Relaxed structures: F-43m InSb(110) on Pm-3m LaAlO3(110)

2 cells of InSb(110) on 3 of LaAlO3(110), with [001] along [1-11]; the film is strained by +0.2% and +0.2% in the plane and +0.0% along its normal. The learned potential PET-MAD placed the film on the substrate, for up to three pairs of terminations. DFT then relaxed up to 6 Å on each side of the interface, with the rest of the substrate held and the rest of the film rigid, and the same atoms of each slab alone.

The interface (21 Al, 20 In, 21 La, 63 O and 20 Sb atoms), relaxed in r2SCAN+rVV10:
145
Lattice="3.7748 5.3384 0 -7.5497 5.3384 0 0 0 56" pbc="T T F"
O -5.662 4.324 7.566
O -1.887 4.324 7.566
O 1.888 4.324 7.566
O 0.001 2.528 8.466
La -3.774 5.275 8.53
La 0.001 5.275 8.53
O -3.774 7.867 8.466
O 0.001 7.867 8.466
La -3.774 10.614 8.53
Al -1.886 2.825 8.639
Al 1.889 2.824 8.639
Al -1.886 8.163 8.639
O -5.661 6.617 9.774
O -1.886 6.617 9.774
O 1.889 6.617 9.774
O -1.887 3.895 10.092
O 1.887 3.895 10.092
O -1.887 9.234 10.092
Al -5.661 5.342 11.249
Al -1.886 5.342 11.249
Al 1.888 5.342 11.249
O 0 0.019 11.25
La -0.002 2.647 11.275
O -3.774 5.357 11.25
O 0 5.357 11.25
La -3.777 7.986 11.275
La -0.002 7.985 11.275
O -1.887 1.38 12.543
O -5.662 6.718 12.543
O -1.887 6.718 12.543
O -5.66 4.064 12.658
O -1.885 4.064 12.658
O 1.889 4.064 12.658
La 0 0 13.926
O -3.775 2.669 13.926
Al -1.887 2.669 13.926
O 0 2.669 13.926
Al 1.887 2.669 13.926
La -3.775 5.338 13.926
La 0 5.338 13.926
O -3.775 8.008 13.926
Al -1.887 8.008 13.926
O -1.887 1.335 15.26
O -5.662 4.004 15.26
O -1.887 4.004 15.26
O 1.887 4.004 15.26
O -5.662 6.673 15.26
O -1.887 6.673 15.26
O 0 0 16.595
La -3.775 2.669 16.595
La 0 2.669 16.595
Al -5.662 5.338 16.595
O -3.775 5.338 16.595
Al -1.887 5.338 16.595
O 0 5.338 16.595
Al 1.887 5.338 16.595
La -3.775 8.008 16.595
O -1.887 1.335 17.93
O -5.662 4.004 17.93
O -1.887 4.004 17.93
O 1.887 4.004 17.93
O -5.662 6.673 17.93
O -1.887 6.673 17.93
La 0 0 19.264
O -3.775 2.669 19.264
Al -1.887 2.669 19.264
O 0 2.669 19.264
Al 1.887 2.669 19.264
La -3.775 5.338 19.264
La 0 5.338 19.264
O -3.775 8.008 19.264
Al -1.887 8.008 19.264
O 1.894 4.063 20.53
O -5.653 4.042 20.571
O -1.902 4.053 20.553
O -5.664 6.72 20.642
O -1.906 1.38 20.667
O -1.87 6.707 20.651
O 0.004 0.016 21.926
Al 1.893 5.319 21.946
Al -5.673 5.351 21.933
O -3.782 5.406 21.945
La -3.788 8.009 21.912
La 0.011 7.974 21.918
La -0.004 2.661 21.962
Al -1.883 5.328 21.951
O 0.002 5.313 21.968
O -2.002 3.908 23.144
O 1.944 3.874 23.107
O -1.847 9.303 23.196
O -5.695 6.601 23.384
O -1.849 6.576 23.421
O 1.891 6.572 23.438
O -0.05 2.718 24.501
Al -1.862 8.08 24.504
Al 1.892 2.733 24.573
Al -1.911 2.798 24.58
La -3.814 5.35 24.557
O -3.716 7.868 24.56
La 0.102 5.287 24.729
La 3.739 5.29 24.684
O -0.01 7.906 24.672
O 1.928 4.205 25.632
O -1.927 4.379 25.705
O -5.687 4.031 25.821
In -6.056 7.105 27.205
Sb -1.443 1.377 27.372
In -2.383 3.894 27.772
Sb -5.191 4.385 27.785
In 1.461 5.471 29.707
Sb -5.297 8.127 29.715
Sb -1.367 5.5 29.8
In -2.508 8.048 29.796
Sb -1.464 1.465 32.032
Sb -5.239 4.134 32.032
In -2.408 4.134 32.032
In -6.183 6.803 32.032
Sb -1.464 5.468 34.341
In 1.367 5.468 34.341
Sb -5.239 8.138 34.341
In -2.408 8.138 34.341
Sb -1.464 1.465 36.649
Sb -5.239 4.134 36.649
In -2.408 4.134 36.649
In -6.183 6.803 36.649
Sb -1.464 5.468 38.957
In 1.367 5.468 38.957
Sb -5.239 8.138 38.957
In -2.408 8.138 38.957
Sb -1.464 1.465 41.266
Sb -5.239 4.134 41.266
In -2.408 4.134 41.266
In -6.183 6.803 41.266
Sb -1.464 5.468 43.574
In 1.367 5.468 43.574
Sb -5.239 8.138 43.574
In -2.408 8.138 43.574
Sb -1.433 1.498 45.851
Sb -5.207 4.168 45.851
In -2.373 4.172 45.939
In -6.148 6.841 45.939
In 1.088 5.082 47.623
In -2.687 7.752 47.623
Sb -1.585 5.303 48.438
Sb -5.36 7.973 48.438

The strained slab of F-43m InSb(110) alone (20 In and 20 Sb atoms), relaxed in r2SCAN+rVV10:
40
Lattice="3.7748 5.3384 0 -7.5497 5.3384 0 0 0 34.56" pbc="T T F"
Sb -1.585 1.322 6.627
Sb -5.36 3.991 6.627
In -2.682 3.775 7.455
In -6.457 6.444 7.455
In 1.403 5.548 9.126
In -2.372 8.217 9.126
Sb -1.435 5.539 9.235
Sb -5.21 8.208 9.235
Sb -1.471 1.494 11.508
Sb -5.246 4.164 11.508
In -2.415 4.164 11.508
In -6.19 6.833 11.508
Sb -1.471 5.498 13.816
In 1.36 5.498 13.816
Sb -5.246 8.168 13.816
In -2.415 8.168 13.816
Sb -1.471 1.494 16.124
Sb -5.246 4.164 16.124
In -2.415 4.164 16.124
In -6.19 6.833 16.124
Sb -1.471 5.498 18.433
In 1.36 5.498 18.433
Sb -5.246 8.168 18.433
In -2.415 8.168 18.433
Sb -1.471 1.494 20.741
Sb -5.246 4.164 20.741
In -2.415 4.164 20.741
In -6.19 6.833 20.741
Sb -1.471 5.498 23.049
In 1.36 5.498 23.049
Sb -5.246 8.168 23.049
In -2.415 8.168 23.049
Sb -1.44 1.528 25.327
Sb -5.215 4.197 25.327
In -2.38 4.201 25.415
In -6.155 6.871 25.415
In 1.081 5.112 27.099
In -2.694 7.781 27.099
Sb -1.592 5.333 27.913
Sb -5.367 8.002 27.913
